Relaxed structures from a DFT study of the reaction Mg-O-H* + Hf(NMe2)4 → Mg-O-Hf(NMe2)3* + HNMe2 (next cycle's ligand exchange; following O-H* + MgCp2 → O-Mg(C5H5)* + CpH and then O-Mg(C5H5)* + H2O → O-Mg(OH)* + CpH; the grafted Mg is bonded to two O and one OH of the surface) on α-cristobalite SiO2(101) with 4.9 single silanols per nm²

They can include metastable forms and reference structures, such as a clean host or a free molecule. Learned potentials proposed many of the starting structures, and made any amorphous part.

A slab (C8H40HfMgN4O65Si32), relaxed in r2SCAN+rVV10 with the first 40 atoms held:
151
Lattice="12.8567 0 0 -2.0524 12.6918 0 0 0 27.5" pbc="T T F"
H 7.08 2.814 6
H 3.353 5.987 6
H -0.375 9.16 6
H 8.755 12.333 6
H 1.73 0.184 6.474
H 10.859 3.357 6.474
H 7.132 6.53 6.474
H 3.405 9.703 6.474
O 5.86 1.102 7.332
O 2.133 4.275 7.332
O 11.262 7.448 7.332
O 7.535 10.621 7.332
Si 6.589 2.542 7.355
Si 2.862 5.715 7.355
Si -0.866 8.888 7.355
Si 8.264 12.061 7.355
Si 2.254 0.294 7.843
O 9.266 0.518 7.774
Si 11.383 3.467 7.843
O 5.539 3.691 7.774
Si 7.656 6.64 7.843
O 1.812 6.864 7.774
Si 3.929 9.813 7.843
O 10.942 10.037 7.774
O 0 2.816 7.898
O 9.129 5.989 7.898
O 5.402 9.162 7.898
O 1.675 12.335 7.898
Si 5.232 0.017 8.345
O 2.383 1.84 8.29
Si 1.505 3.19 8.345
O 11.512 5.013 8.29
Si 10.634 6.363 8.345
O 7.785 8.186 8.29
Si 6.907 9.536 8.345
O 4.058 11.358 8.29
O 7.806 2.577 8.414
O 4.078 5.75 8.414
O 0.351 8.923 8.414
O 9.48 12.096 8.414
Si 9.104 1.719 8.849
Si 5.382 4.897 8.84
O 10.406 2.675 8.865
O 6.68 5.855 8.863
Si 1.649 8.065 8.859
O 2.956 9.015 8.861
Si 10.779 11.236 8.856
O -0.779 12.195 8.862
O 5.263 0.67 9.824
O 10.643 7 9.824
O 6.905 10.19 9.822
O 1.529 3.785 9.851
O 8.896 1.135 10.342
O 5.222 4.313 10.333
O 10.569 10.652 10.345
O 1.463 7.481 10.354
O 1.719 11.649 11.121
Si 4.512 0.382 11.222
O 9.169 5.347 11.246
O 5.461 8.516 11.231
O 0.008 2.152 11.254
Si 0.854 3.536 11.296
Si 9.969 6.758 11.262
Si 6.244 9.933 11.265
O 3.528 1.601 11.601
O -0.136 4.776 11.619
O 8.951 7.963 11.6
O 5.211 11.125 11.638
Si 9.361 1.351 11.875
Si 5.654 4.541 11.867
Si 1.914 7.725 11.896
Si 11.077 10.846 11.876
O 10.811 0.708 12.14
O -0.316 10.235 12.085
O 9.491 2.917 12.24
O 7.115 3.931 12.205
O 3.387 7.097 12.161
O -1.702 12.416 12.249
O 5.762 6.103 12.268
O 2.04 9.278 12.257
O 5.653 0.404 12.413
Si 12.364 1.087 12.376
Si 8.676 4.301 12.387
O 11.135 6.765 12.381
Si 4.931 7.486 12.372
O 7.409 9.958 12.384
Si 1.226 10.691 12.386
O 1.971 3.489 12.47
Si -0.394 5.912 12.743
Si 8.733 9.096 12.74
Si 4.974 12.274 12.743
O 8.261 0.615 12.818
Si 3.342 2.673 12.822
O 4.565 3.773 12.773
O 0.87 6.914 12.841
O 10.014 10.068 12.83
O 1.518 11.447 13.723
O 5.172 8.179 13.832
O 12.552 1.747 13.854
O 8.941 4.954 13.858
H 9.867 4.956 14.145
H 6.098 8.252 14.108
H 0.575 1.669 14.242
O 3.323 1.978 14.25
O -0.783 5.207 14.163
O 8.351 8.383 14.158
O 4.632 11.651 14.218
H 4.585 10.69 14.287
H -0.378 4.356 14.364
H 8.79 7.552 14.368
Mg 4.563 0.192 14.476
H 4.781 4.436 14.565
H 6.395 2.16 14.674
H 1.514 3.786 15.135
O 5.79 1.658 15.223
H 2.91 5.48 15.432
H 6.5 5.806 15.447
N 4.794 4.541 15.578
H 4.272 6.605 15.583
H 6.857 4.09 15.727
C 3.871 5.643 15.915
H 1.838 0.253 15.993
C 6.169 4.899 15.966
H 0.283 3.003 16.153
C 1.199 3.617 16.17
H 0.443 11.324 16.232
Hf 4.148 2.365 16.393
N 3.886 0.212 16.491
H 0.914 4.591 16.599
C 0.481 12.358 16.597
N 2.252 2.976 16.91
H 6.201 5.068 17.041
H 3.717 5.667 16.994
H 2.703 11.04 17.017
H 3.778 12.44 17.169
C 2.749 12.102 17.302
H 6.917 1.719 17.494
H 0.121 12.365 17.635
H 0.907 1.91 18.147
N 5.198 2.768 18.107
C 1.78 2.574 18.224
C 6.558 2.313 18.335
H 2.508 12.161 18.373
H 7.246 3.164 18.465
H 2.556 2.03 18.772
H 1.481 3.436 18.84
H 3.789 4.048 19.008
H 6.632 1.702 19.246
C 4.783 3.638 19.189
H 5.478 4.485 19.308
H 4.764 3.111 20.155

A slab (C8H40HfMgN4O65Si32), relaxed in r2SCAN+rVV10 with the first 40 atoms held:
151
Lattice="12.8567 0 0 -2.0524 12.6918 0 0 0 27.5" pbc="T T F"
H 7.08 2.814 6
H 3.353 5.987 6
H -0.375 9.16 6
H 8.755 12.333 6
H 1.73 0.184 6.474
H 10.859 3.357 6.474
H 7.132 6.53 6.474
H 3.405 9.703 6.474
O 5.86 1.102 7.332
O 2.133 4.275 7.332
O 11.262 7.448 7.332
O 7.535 10.621 7.332
Si 6.589 2.542 7.355
Si 2.862 5.715 7.355
Si -0.866 8.888 7.355
Si 8.264 12.061 7.355
Si 2.254 0.294 7.843
O 9.266 0.518 7.774
Si 11.383 3.467 7.843
O 5.539 3.691 7.774
Si 7.656 6.64 7.843
O 1.812 6.864 7.774
Si 3.929 9.813 7.843
O 10.942 10.037 7.774
O 0 2.816 7.898
O 9.129 5.989 7.898
O 5.402 9.162 7.898
O 1.675 12.335 7.898
Si 5.232 0.017 8.345
O 2.383 1.84 8.29
Si 1.505 3.19 8.345
O 11.512 5.013 8.29
Si 10.634 6.363 8.345
O 7.785 8.186 8.29
Si 6.907 9.536 8.345
O 4.058 11.358 8.29
O 7.806 2.577 8.414
O 4.078 5.75 8.414
O 0.351 8.923 8.414
O 9.48 12.096 8.414
Si 5.377 4.898 8.831
Si 9.103 1.721 8.851
O 10.408 2.673 8.866
O 6.683 5.845 8.867
Si 1.652 8.069 8.86
O 2.959 9.017 8.86
Si 10.782 11.236 8.862
O -0.778 12.199 8.861
O 5.258 0.67 9.818
O 1.528 3.79 9.848
O 6.942 10.182 9.822
O 10.64 6.922 9.862
O 5.131 4.306 10.304
O 8.883 1.168 10.354
O 1.478 7.53 10.372
O 10.613 10.666 10.366
O 1.75 11.59 11.122
Si 4.542 0.318 11.212
O 0.008 2.152 11.245
O 5.576 8.436 11.22
Si 0.849 3.536 11.289
Si 10.034 6.708 11.341
Si 6.307 9.877 11.266
O 9.211 5.316 11.431
O 3.526 1.509 11.617
O -0.116 4.775 11.647
O 5.232 11.033 11.628
O 9.038 7.942 11.652
Si 5.657 4.477 11.812
Si 9.362 1.331 11.889
Si 1.972 7.748 11.906
Si -1.744 10.861 11.903
O 7.099 3.774 11.976
O 10.822 0.688 12.089
O 3.448 7.104 12.106
O -0.28 10.261 12.156
O 5.808 6.022 12.252
O 2.086 9.289 12.342
O -1.678 12.435 12.279
O 5.708 0.334 12.36
Si 12.357 1.09 12.365
O 9.459 2.867 12.375
O 1.991 3.451 12.441
O 11.213 6.727 12.447
Si 5.002 7.422 12.355
O 7.466 9.933 12.387
Si 1.268 10.703 12.443
Si 8.583 4.233 12.457
Si 3.369 2.666 12.729
O 4.597 3.708 12.75
Si 5.009 12.192 12.722
O 8.306 0.513 12.813
Si -0.291 5.903 12.806
Si 8.791 9.082 12.773
O 0.95 6.929 12.851
O 10.051 10.084 12.856
O 1.576 11.531 13.744
O 12.485 1.776 13.842
O 5.222 8.105 13.822
O 8.543 4.859 13.942
H 6.723 2.094 14.059
H 6.14 8.161 14.125
O 3.359 1.96 14.21
O 8.411 8.385 14.198
H 4.556 10.583 14.209
O 4.654 11.544 14.187
H 0.475 1.669 14.285
H 12.11 4.314 14.296
O -0.385 5.205 14.266
H 8.824 7.539 14.401
Mg 4.753 0.214 14.491
O 6.202 1.617 14.709
H 8.112 4.317 14.675
H 3.871 5.346 14.706
H 3.685 2.631 14.908
H 5.577 4.977 14.98
H 8.69 1.695 15.361
H 9.737 3.111 15.524
C 4.603 5.057 15.47
C 8.914 2.556 15.995
N 4.234 3.792 16.117
H 2.147 4.147 16.054
N 7.725 3.391 16.161
H 4.654 5.87 16.204
N 4.852 0.494 16.578
Hf 5.802 2.512 16.567
H 8.785 5.175 16.611
H 4.767 12.413 16.725
H 2.803 0.942 16.807
C 2.943 3.941 16.783
H 9.299 2.185 16.957
H 3.503 11.216 17.001
C 8.026 4.512 17.051
H 7.13 5.117 17.226
C 3.778 12.266 17.172
C 3.587 0.359 17.296
H 2.675 3.036 17.33
H 1.197 12.006 17.302
H 2.953 4.778 17.492
H 8.401 4.182 18.029
H 3.662 0.683 18.346
H 3.86 12.414 18.257
H 7.983 1.551 18.585
N 6.098 2.482 18.603
H 4.24 3.373 19.049
C 7.247 1.941 19.292
C 5.117 2.962 19.554
H 7.75 2.701 19.909
H 6.969 1.116 19.967
H 4.768 2.162 20.227
H 5.531 3.759 20.19

A slab (C8H40HfMgN4O65Si32), relaxed in r2SCAN+rVV10 with the first 40 atoms held:
151
Lattice="12.8567 0 0 -2.0524 12.6918 0 0 0 27.5" pbc="T T F"
H 7.08 2.814 6
H 3.353 5.987 6
H -0.375 9.16 6
H 8.755 12.333 6
H 1.73 0.184 6.474
H 10.859 3.357 6.474
H 7.132 6.53 6.474
H 3.405 9.703 6.474
O 5.86 1.102 7.332
O 2.133 4.275 7.332
O 11.262 7.448 7.332
O 7.535 10.621 7.332
Si 6.589 2.542 7.355
Si 2.862 5.715 7.355
Si -0.866 8.888 7.355
Si 8.264 12.061 7.355
Si 2.254 0.294 7.843
O 9.266 0.518 7.774
Si 11.383 3.467 7.843
O 5.539 3.691 7.774
Si 7.656 6.64 7.843
O 1.812 6.864 7.774
Si 3.929 9.813 7.843
O 10.942 10.037 7.774
O 0 2.816 7.898
O 9.129 5.989 7.898
O 5.402 9.162 7.898
O 1.675 12.335 7.898
Si 5.232 0.017 8.345
O 2.383 1.84 8.29
Si 1.505 3.19 8.345
O 11.512 5.013 8.29
Si 10.634 6.363 8.345
O 7.785 8.186 8.29
Si 6.907 9.536 8.345
O 4.058 11.358 8.29
O 7.806 2.577 8.414
O 4.078 5.75 8.414
O 0.351 8.923 8.414
O 9.48 12.096 8.414
Si 9.105 1.719 8.849
Si 5.382 4.897 8.839
O 10.406 2.675 8.865
O 6.68 5.855 8.863
Si 1.649 8.065 8.859
O 2.956 9.015 8.862
Si 10.779 11.236 8.855
O -0.778 12.195 8.862
O 5.263 0.67 9.824
O 10.643 7.001 9.824
O 6.905 10.19 9.822
O 1.529 3.785 9.851
O 8.897 1.135 10.342
O 5.222 4.313 10.333
O 10.569 10.652 10.345
O 1.462 7.482 10.354
O 1.717 11.651 11.122
Si 4.511 0.383 11.221
O 9.168 5.348 11.245
O 5.459 8.517 11.231
O 0.007 2.154 11.256
Si 0.853 3.538 11.296
Si 9.968 6.76 11.261
Si 6.243 9.934 11.264
O 3.528 1.604 11.599
O -0.136 4.778 11.618
O 8.95 7.965 11.598
O 5.211 11.127 11.638
Si 9.361 1.353 11.876
Si 5.654 4.542 11.867
Si 1.914 7.726 11.896
Si 11.076 10.847 11.876
O 10.81 0.71 12.143
O -0.317 10.235 12.087
O 9.49 2.919 12.241
O 7.114 3.933 12.205
O 3.386 7.098 12.162
O -1.702 12.417 12.249
O 5.761 6.104 12.267
O 2.04 9.28 12.256
O 5.652 0.405 12.413
Si 12.363 1.088 12.378
Si 8.675 4.303 12.386
O 11.133 6.766 12.381
Si 4.929 7.487 12.372
O 7.408 9.958 12.384
Si 1.225 10.692 12.386
O 1.971 3.491 12.469
Si -0.395 5.914 12.743
Si 8.732 9.096 12.739
Si 4.973 12.275 12.743
O 8.259 0.617 12.819
Si 3.342 2.675 12.82
O 4.564 3.774 12.773
O 0.869 6.916 12.842
O 10.013 10.069 12.829
O 1.517 11.446 13.725
O 5.171 8.18 13.833
O 12.555 1.746 13.857
O 8.94 4.957 13.857
H 9.866 4.96 14.143
H 6.097 8.253 14.108
H 0.58 1.669 14.241
O 3.322 1.979 14.248
O -0.785 5.208 14.162
O 8.351 8.382 14.156
O 4.631 11.651 14.218
H 4.581 10.69 14.284
H -0.382 4.355 14.362
H 8.788 7.55 14.365
Mg 4.563 0.191 14.478
H 4.779 4.44 14.564
H 6.392 2.155 14.675
H 1.514 3.811 15.135
O 5.786 1.656 15.226
H 2.916 5.495 15.433
H 6.507 5.798 15.444
N 4.793 4.543 15.577
H 4.285 6.61 15.592
H 6.854 4.08 15.724
C 3.877 5.649 15.918
H 1.833 0.252 15.969
C 6.171 4.893 15.963
H 0.278 3.026 16.145
C 1.197 3.636 16.168
H 0.435 11.325 16.228
Hf 4.141 2.367 16.389
N 3.875 0.214 16.489
H 0.917 4.608 16.604
C 0.468 12.361 16.585
N 2.246 2.982 16.905
H 6.204 5.062 17.039
H 3.721 5.668 16.997
H 2.685 11.044 17.03
H 3.76 12.444 17.187
C 2.729 12.107 17.311
H 6.913 1.725 17.49
H 0.096 12.377 17.619
H 0.892 1.912 18.128
N 5.191 2.766 18.104
C 1.768 2.571 18.214
C 6.55 2.31 18.335
H 2.48 12.17 18.381
H 7.237 3.159 18.478
H 2.54 2.018 18.759
H 1.473 3.43 18.837
H 3.779 4.041 19.007
H 6.618 1.689 19.24
C 4.771 3.628 19.191
H 5.467 4.472 19.321
H 4.744 3.093 20.152

A slab (C8H40HfMgN4O65Si32), relaxed in r2SCAN+rVV10 with the first 40 atoms held:
151
Lattice="12.8567 0 0 -2.0524 12.6918 0 0 0 27.5" pbc="T T F"
H 7.08 2.814 6
H 3.353 5.987 6
H -0.375 9.16 6
H 8.755 12.333 6
H 1.73 0.184 6.474
H 10.859 3.357 6.474
H 7.132 6.53 6.474
H 3.405 9.703 6.474
O 5.86 1.102 7.332
O 2.133 4.275 7.332
O 11.262 7.448 7.332
O 7.535 10.621 7.332
Si 6.589 2.542 7.355
Si 2.862 5.715 7.355
Si -0.866 8.888 7.355
Si 8.264 12.061 7.355
Si 2.254 0.294 7.843
O 9.266 0.518 7.774
Si 11.383 3.467 7.843
O 5.539 3.691 7.774
Si 7.656 6.64 7.843
O 1.812 6.864 7.774
Si 3.929 9.813 7.843
O 10.942 10.037 7.774
O 0 2.816 7.898
O 9.129 5.989 7.898
O 5.402 9.162 7.898
O 1.675 12.335 7.898
Si 5.232 0.017 8.345
O 2.383 1.84 8.29
Si 1.505 3.19 8.345
O 11.512 5.013 8.29
Si 10.634 6.363 8.345
O 7.785 8.186 8.29
Si 6.907 9.536 8.345
O 4.058 11.358 8.29
O 7.806 2.577 8.414
O 4.078 5.75 8.414
O 0.351 8.923 8.414
O 9.48 12.096 8.414
Si 9.109 1.72 8.85
O 10.407 2.678 8.865
Si 5.378 4.894 8.856
O 6.681 5.849 8.863
Si 1.65 8.064 8.854
O 2.954 9.018 8.862
Si 10.779 11.236 8.855
O -0.778 12.195 8.862
O 5.223 0.647 9.838
O 1.51 3.846 9.814
O 10.642 7.005 9.825
O 6.956 10.179 9.819
O 1.461 7.473 10.344
O 10.571 10.656 10.346
O 8.937 1.144 10.353
O 5.2 4.345 10.368
O 0.049 2.199 11.249
O 5.448 8.528 11.205
Si 6.255 9.929 11.237
Si 4.519 0.425 11.279
Si 0.828 3.62 11.252
O 9.167 5.376 11.262
Si 9.964 6.787 11.267
O 1.664 11.724 11.268
O 5.236 11.153 11.527
O 3.573 1.681 11.644
O -0.194 4.831 11.572
O 8.952 8.003 11.592
Si 9.406 1.378 11.886
Si 5.652 4.57 11.908
Si 1.911 7.733 11.881
Si 11.063 10.871 11.879
O -0.348 10.228 12.122
O 10.867 0.779 12.189
O 7.118 3.957 12.191
O 3.386 7.121 12.152
O 2.031 9.294 12.216
O -1.674 12.446 12.219
O 9.486 2.943 12.254
O 5.768 6.139 12.286
O 5.716 0.411 12.404
Si 12.43 1.137 12.388
O 1.993 3.668 12.365
Si 8.671 4.328 12.4
O 11.118 6.808 12.399
Si 4.926 7.513 12.367
O 7.378 9.965 12.399
Si 1.187 10.673 12.45
Si -0.409 5.945 12.733
Si 8.72 9.122 12.745
Si 5.024 12.277 12.652
O 8.328 0.58 12.812
Si 3.305 2.817 12.778
O 0.861 6.937 12.827
O 9.975 10.129 12.831
O 4.598 3.797 12.858
O 5.173 8.263 13.805
O -0.154 1.795 13.852
O 8.928 4.98 13.871
O 1.456 11.287 13.87
O -0.763 5.21 14.145
H 5.017 10.568 14.141
O 4.716 11.49 14.089
H 0.763 1.763 14.166
O 2.921 2.19 14.213
H 9.846 4.957 14.177
H 6.072 8.176 14.154
O 8.359 8.403 14.162
H -0.32 4.377 14.341
H 8.801 7.575 14.375
H 3.639 1.774 14.751
Mg 2.859 11.943 14.906
H 5.604 1.828 15.069
O 5.056 1.124 15.426
H 8.214 2.517 15.547
H 7.808 0.798 15.667
C 8.109 1.673 16.251
H 9.114 1.464 16.649
H 2.622 0.985 16.727
H 4.29 9.74 16.698
H 5.202 11.25 16.862
N 3.095 11.5 16.914
H 2.203 2.667 17.038
H 1.783 9.833 17.11
C 4.305 10.719 17.202
N 7.16 1.955 17.305
H 1.026 11.406 17.358
C 2.54 1.737 17.519
C 1.941 10.834 17.531
Hf 5.455 0.885 17.649
H 7.693 3.989 17.557
C 7.594 3.057 18.134
H 1.741 1.406 18.2
N 3.795 1.907 18.219
H 4.419 10.539 18.278
H 8.572 2.856 18.599
H 2.073 10.721 18.616
H 6.879 3.236 18.94
H 3.441 3.867 18.939
H 8.085 0.397 19.25
C 3.683 2.857 19.302
N 6.009 0.32 19.556
H 4.62 2.91 19.859
C 7.366 0.126 20.025
H 2.892 2.567 20.01
H 4.041 0.118 20.27
H 5.504 11.772 20.315
C 3.017 12.648 20.599
H 7.577 0.74 20.915
H 3.117 11.592 20.896
H 5.229 0.554 21.511

A slab (C6H33HfMgN3O65Si32), relaxed in r2SCAN+rVV10 with the first 40 atoms held:
141
Lattice="12.8567 0 0 -2.0524 12.6918 0 0 0 27.5" pbc="T T F"
H 7.08 2.814 6
H 3.353 5.987 6
H -0.375 9.16 6
H 8.755 12.333 6
H 1.73 0.184 6.474
H 10.859 3.357 6.474
H 7.132 6.53 6.474
H 3.405 9.703 6.474
O 5.86 1.102 7.332
O 2.133 4.275 7.332
O 11.262 7.448 7.332
O 7.535 10.621 7.332
Si 6.589 2.542 7.355
Si 2.862 5.715 7.355
Si -0.866 8.888 7.355
Si 8.264 12.061 7.355
Si 2.254 0.294 7.843
O 9.266 0.518 7.774
Si 11.383 3.467 7.843
O 5.539 3.691 7.774
Si 7.656 6.64 7.843
O 1.812 6.864 7.774
Si 3.929 9.813 7.843
O 10.942 10.037 7.774
O 0 2.816 7.898
O 9.129 5.989 7.898
O 5.402 9.162 7.898
O 1.675 12.335 7.898
Si 5.232 0.017 8.345
O 2.383 1.84 8.29
Si 1.505 3.19 8.345
O 11.512 5.013 8.29
Si 10.634 6.363 8.345
O 7.785 8.186 8.29
Si 6.907 9.536 8.345
O 4.058 11.358 8.29
O 7.806 2.577 8.414
O 4.078 5.75 8.414
O 0.351 8.923 8.414
O 9.48 12.096 8.414
Si 9.103 1.72 8.842
Si 5.382 4.895 8.839
O 10.409 2.671 8.865
O 6.679 5.853 8.864
Si 1.651 8.065 8.862
O 2.954 9.018 8.861
Si 10.776 11.237 8.859
O -0.777 12.194 8.863
O 5.28 0.657 9.825
O 10.661 7.013 9.82
O 6.896 10.183 9.825
O 1.541 3.761 9.864
O 8.865 1.139 10.323
O 5.215 4.287 10.324
O 1.48 7.487 10.363
O 10.549 10.687 10.36
Si 4.543 0.368 11.222
O 9.215 5.337 11.217
O 1.717 11.655 11.164
O 0.049 2.146 11.323
Si 0.885 3.529 11.319
Si 9.996 6.755 11.261
O 5.423 8.576 11.282
Si 6.233 9.978 11.28
O 3.552 1.609 11.557
O -0.093 4.771 11.641
O 8.965 7.947 11.611
O 5.242 11.199 11.638
Si 9.356 1.349 11.844
Si 5.706 4.556 11.838
Si 1.931 7.729 11.907
Si 11.055 10.85 11.896
O 10.8 0.655 12.04
O 7.161 3.93 12.135
O -0.335 10.232 12.061
O 9.55 2.915 12.204
O 5.809 6.128 12.156
O 3.401 7.102 12.186
O 2.03 9.283 12.278
O -1.734 12.406 12.341
O 5.645 0.418 12.433
Si 12.32 1.077 12.389
Si 8.717 4.289 12.354
O 11.158 6.751 12.385
Si 4.952 7.48 12.379
O 7.42 9.965 12.381
Si 1.196 10.681 12.406
O 2.026 3.485 12.487
Si 3.434 2.726 12.712
Si 8.723 9.084 12.741
O 8.271 0.662 12.813
O 4.626 3.807 12.783
Si -0.367 5.91 12.76
O 10.011 10.048 12.849
Si 4.995 12.291 12.815
O 0.885 6.922 12.852
O 12.431 1.829 13.836
O 8.957 4.955 13.823
O 1.411 11.418 13.773
O 5.251 8.036 13.884
O 3.538 1.869 14.127
H 9.869 4.933 14.146
H 6.194 8.081 14.107
O -0.724 5.186 14.179
O 8.33 8.366 14.158
O 4.632 11.714 14.239
H -0.366 4.301 14.311
H 8.745 7.517 14.348
Mg 4.668 0.033 14.397
H 12.108 1.35 14.604
H 8.071 12.432 14.679
H 9.419 2.123 14.904
H 3.769 2.347 14.934
H 4.818 9.657 15.258
H 2.573 10.077 15.609
C 7.721 12.304 15.72
H 7.416 11.249 15.803
C 9.062 1.887 15.921
O 5.341 0.507 16.108
N 8.69 0.504 16.05
H 8.211 2.538 16.126
N 4.589 9.899 16.221
H 2.987 8.503 16.313
C 3.155 9.582 16.388
Hf 4.87 12.218 16.379
H 8.59 12.426 16.391
H 9.869 2.163 16.621
H 5.241 8.006 16.924
H 6.469 9.291 16.961
C 5.411 9.07 17.114
H 2.823 9.926 17.368
H 5.157 9.303 18.147
N 4.883 12.003 18.437
H 6.971 11.856 18.608
H 2.809 12.193 18.67
C 6.074 11.812 19.232
C 3.698 11.969 19.265
H 6.08 10.843 19.761
H 3.55 10.988 19.751
H 6.174 12.59 20.005
H 5.804 0.021 20.075

A slab (C6H33HfMgN3O65Si32), relaxed in r2SCAN+rVV10 with the first 40 atoms held:
141
Lattice="12.8567 0 0 -2.0524 12.6918 0 0 0 27.5" pbc="T T F"
H 7.08 2.814 6
H 3.353 5.987 6
H -0.375 9.16 6
H 8.755 12.333 6
H 1.73 0.184 6.474
H 10.859 3.357 6.474
H 7.132 6.53 6.474
H 3.405 9.703 6.474
O 5.86 1.102 7.332
O 2.133 4.275 7.332
O 11.262 7.448 7.332
O 7.535 10.621 7.332
Si 6.589 2.542 7.355
Si 2.862 5.715 7.355
Si -0.866 8.888 7.355
Si 8.264 12.061 7.355
Si 2.254 0.294 7.843
O 9.266 0.518 7.774
Si 11.383 3.467 7.843
O 5.539 3.691 7.774
Si 7.656 6.64 7.843
O 1.812 6.864 7.774
Si 3.929 9.813 7.843
O 10.942 10.037 7.774
O 0 2.816 7.898
O 9.129 5.989 7.898
O 5.402 9.162 7.898
O 1.675 12.335 7.898
Si 5.232 0.017 8.345
O 2.383 1.84 8.29
Si 1.505 3.19 8.345
O 11.512 5.013 8.29
Si 10.634 6.363 8.345
O 7.785 8.186 8.29
Si 6.907 9.536 8.345
O 4.058 11.358 8.29
O 7.806 2.577 8.414
O 4.078 5.75 8.414
O 0.351 8.923 8.414
O 9.48 12.096 8.414
Si 9.106 1.721 8.848
Si 5.381 4.897 8.848
O 10.408 2.675 8.865
O 6.68 5.853 8.862
Si 1.648 8.064 8.858
O 2.953 9.018 8.861
Si 10.778 11.235 8.856
O -0.777 12.193 8.863
O 5.275 0.634 9.838
O 1.522 3.788 9.848
O 10.65 7.014 9.818
O 6.906 10.189 9.823
O 8.905 1.148 10.346
O 5.217 4.327 10.347
O 10.559 10.659 10.347
O 1.453 7.482 10.35
Si 4.492 0.4 11.223
O 9.17 5.356 11.212
O 5.417 8.545 11.229
O 1.662 11.689 11.204
O -0.003 2.164 11.263
Si 0.837 3.551 11.29
Si 9.965 6.77 11.251
Si 6.231 9.939 11.26
O 3.542 1.665 11.523
O -0.147 4.791 11.612
O 8.943 7.975 11.583
O 5.211 11.155 11.611
Si 9.364 1.384 11.88
Si 5.661 4.573 11.883
Si 1.902 7.73 11.892
Si 11.044 10.848 11.886
O -0.356 10.222 12.108
O 10.807 0.733 12.165
O 9.493 2.947 12.243
O 7.122 3.963 12.189
O 5.766 6.141 12.249
O 3.372 7.106 12.151
O 2.02 9.29 12.243
O -1.715 12.419 12.26
O 5.619 0.408 12.441
Si 12.364 1.099 12.391
Si 8.678 4.335 12.378
O 11.122 6.772 12.38
Si 4.911 7.505 12.377
O 7.383 9.955 12.392
Si 1.177 10.674 12.429
O 1.968 3.509 12.454
Si 3.362 2.734 12.739
Si -0.405 5.924 12.743
Si 8.707 9.085 12.742
Si 4.976 12.301 12.708
O 8.254 0.636 12.805
O 4.576 3.799 12.793
O 0.853 6.931 12.836
O 9.972 10.082 12.834
O 8.959 5.041 13.82
O 5.144 8.207 13.832
O 1.439 11.367 13.813
O -0.265 1.765 13.861
O 3.302 1.907 14.127
H 9.876 5.001 14.131
O 8.343 8.349 14.148
O -0.779 5.207 14.16
H 6.044 8.149 14.183
O 4.572 11.66 14.174
H 0.558 1.539 14.307
H 8.718 7.475 14.308
H 4.762 10.728 14.339
H -0.358 4.364 14.36
Mg 2.629 12.67 14.427
H 4.036 1.998 14.849
H 10.024 1.807 14.859
H 5.305 4.544 15.059
H 6.681 5.655 15.094
H 7.089 12.233 15.438
O 5.185 1.353 15.623
H 9.378 3.208 15.735
C 5.997 5.063 15.723
C 9.634 2.151 15.829
N 8.479 1.389 16.246
H 5.414 5.773 16.33
C 6.747 12.677 16.387
H 10.464 2.059 16.548
N 6.722 4.123 16.545
Hf 6.613 2.094 16.697
H 5.875 12.109 16.728
H 8.373 5.388 16.931
H 7.549 12.519 17.126
C 7.613 4.797 17.466
H 8.149 4.075 18.094
H 7.074 5.482 18.138
H 4.258 1.359 18.453
N 6.346 1.515 18.639
C 5.039 1.267 19.212
H 8.374 1.548 19.172
H 4.969 0.254 19.64
C 7.394 1.387 19.628
H 4.804 1.975 20.021
H 7.4 0.385 20.084
H 7.278 2.113 20.448
